Relaxed structures: P63/mmc Ti2GaC(10-10) on P42/mnm SnO2(110)

1 cell of Ti2GaC(10-10) on 2 of SnO2(110), with [1-210] along [001]; the film is strained by +4.6% and +0.9% in the plane and −1.2% along its normal. The learned potential PET-MAD placed the film on the substrate, for up to three pairs of terminations. DFT then relaxed up to 6 Å on each side of the interface, with the rest of the substrate held and the rest of the film rigid, and the same atoms of each slab alone.

The interface (10 C, 10 Ga, 48 O, 24 Sn and 20 Ti atoms), relaxed in r2SCAN+rVV10:
112
Lattice="3.2048 0 0 0 13.4405 0 0 0 48" pbc="T T F"
O 3.204 0 7.063
O 3.204 6.721 7.063
O 1.602 2.111 8.236
O 1.602 4.6 8.234
Sn 1.602 6.716 8.228
O 1.602 8.831 8.236
O 1.602 11.32 8.234
Sn 1.602 13.437 8.228
Sn 3.204 3.356 8.499
Sn 3.204 10.076 8.499
O 0.001 6.716 9.676
O 0.001 13.437 9.676
O 3.204 3.359 10.492
O 3.204 10.08 10.492
Sn 0 6.718 11.723
Sn 0 13.438 11.723
O 1.603 1.313 11.769
Sn 1.602 3.358 11.812
O 1.602 5.403 11.77
O 1.603 8.033 11.769
Sn 1.602 10.078 11.812
O 1.602 12.123 11.77
O 0 3.36 13.068
O 0 10.08 13.068
O 0 0 13.816
O 0 6.72 13.816
Sn 1.602 0 15.123
O 1.602 2.054 15.123
Sn 0 3.36 15.123
O 1.602 4.666 15.123
Sn 1.602 6.72 15.123
O 1.602 8.774 15.123
Sn 0 10.08 15.123
O 1.602 11.386 15.123
O 0 0 16.428
O 0 6.72 16.428
O 0 3.36 17.177
O 0 10.08 17.177
Sn 0 0 18.483
O 1.602 1.306 18.483
Sn 1.602 3.36 18.483
O 1.602 5.414 18.483
Sn 0 6.72 18.483
O 1.602 8.026 18.483
Sn 1.602 10.08 18.483
O 1.602 12.134 18.483
O 0 3.36 19.789
O 0 10.08 19.789
O 0 0 20.537
O 0 6.72 20.537
Sn 1.603 0.001 21.816
O 1.603 2.042 21.842
Sn 0.001 3.354 21.831
Sn 1.603 6.721 21.849
Sn 0 10.088 21.831
O 1.603 11.4 21.841
O 1.603 4.651 21.877
O 1.603 8.79 21.876
O 0 6.721 23.141
O 0.001 0.001 23.169
O 0.002 3.223 23.897
O 0.002 10.221 23.897
O 1.603 5.397 25.089
O 1.603 8.047 25.089
Sn 0.002 0.002 25.189
Sn 1.605 3.367 25.179
Sn 0.001 6.722 25.208
Sn 1.605 10.077 25.179
O 1.604 1.31 25.473
O 1.604 12.134 25.473
O 0.003 3.573 26.512
O 0.003 9.871 26.512
Ti 0.008 4.32 28.245
Ti 0.007 9.126 28.246
Ga 1.613 6.723 28.311
C 1.611 3.283 29.14
C 1.611 10.164 29.14
Ti 0.01 2.199 30.063
Ti 0.009 11.248 30.062
Ga 0.009 6.724 30.506
Ti 1.612 4.516 30.889
Ti 1.611 8.931 30.889
Ga 1.611 0.004 30.965
C 0.01 3.362 31.76
C 0.009 10.086 31.76
Ti 1.612 2.228 32.635
Ti 1.611 11.22 32.635
Ga 1.612 6.724 32.793
Ga 0.008 0.004 33.492
Ti 0.01 4.502 33.514
Ti 0.009 8.946 33.514
C 1.613 3.363 34.384
C 1.611 10.085 34.383
Ti 0.012 2.225 35.253
Ga 0.008 6.724 35.274
Ti 0.007 11.223 35.253
Ga 1.608 0.002 36.098
Ti 1.613 4.505 36.124
Ti 1.611 8.943 36.124
C 0.011 3.379 36.996
C 0.008 10.071 36.995
Ti 1.614 2.211 37.838
Ti 1.609 11.236 37.84
Ga 1.608 6.724 37.884
Ga 0.009 0.004 38.555
Ti 0.011 4.487 38.734
Ti 0.01 8.96 38.731
C 1.612 3.369 39.668
C 1.608 10.076 39.668
Ti 0.012 2.17 40.297
Ti 0.009 11.275 40.301
Ga 1.613 -0.001 40.957

The strained slab of P63/mmc Ti2GaC(10-10) alone (10 C, 10 Ga and 20 Ti atoms), relaxed in r2SCAN+rVV10:
40
Lattice="3.2048 0 0 0 13.4405 0 0 0 26.88" pbc="T T F"
Ga 1.615 6.724 7.276
Ti 0.013 4.554 7.513
Ti 0.012 8.894 7.513
C 1.615 3.32 8.118
C 1.614 10.129 8.118
Ti 0.013 2.242 9.072
Ti 0.012 11.206 9.072
Ga 0.012 6.724 9.437
Ti 1.615 4.521 9.945
Ti 1.614 8.927 9.945
Ga 1.615 0.004 9.982
C 0.013 3.354 10.822
C 0.012 10.094 10.821
Ti 1.615 2.23 11.675
Ti 1.614 11.219 11.674
Ga 1.614 6.724 11.772
Ga 0.011 0.004 12.543
Ti 0.013 4.502 12.566
Ti 0.012 8.946 12.565
C 1.616 3.363 13.435
C 1.613 10.086 13.434
Ti 0.015 2.225 14.304
Ga 0.01 6.725 14.325
Ti 0.01 11.224 14.303
Ga 1.61 0.002 15.149
Ti 1.616 4.505 15.175
Ti 1.614 8.943 15.175
C 0.014 3.379 16.047
C 0.011 10.071 16.046
Ti 1.617 2.211 16.889
Ga 1.611 6.724 16.935
Ti 1.612 11.236 16.891
Ga 0.012 0.004 17.606
Ti 0.013 4.487 17.785
Ti 0.013 8.96 17.782
C 1.615 3.369 18.719
C 1.611 10.076 18.719
Ti 0.015 2.17 19.348
Ti 0.012 11.275 19.352
Ga 1.616 0 20.008
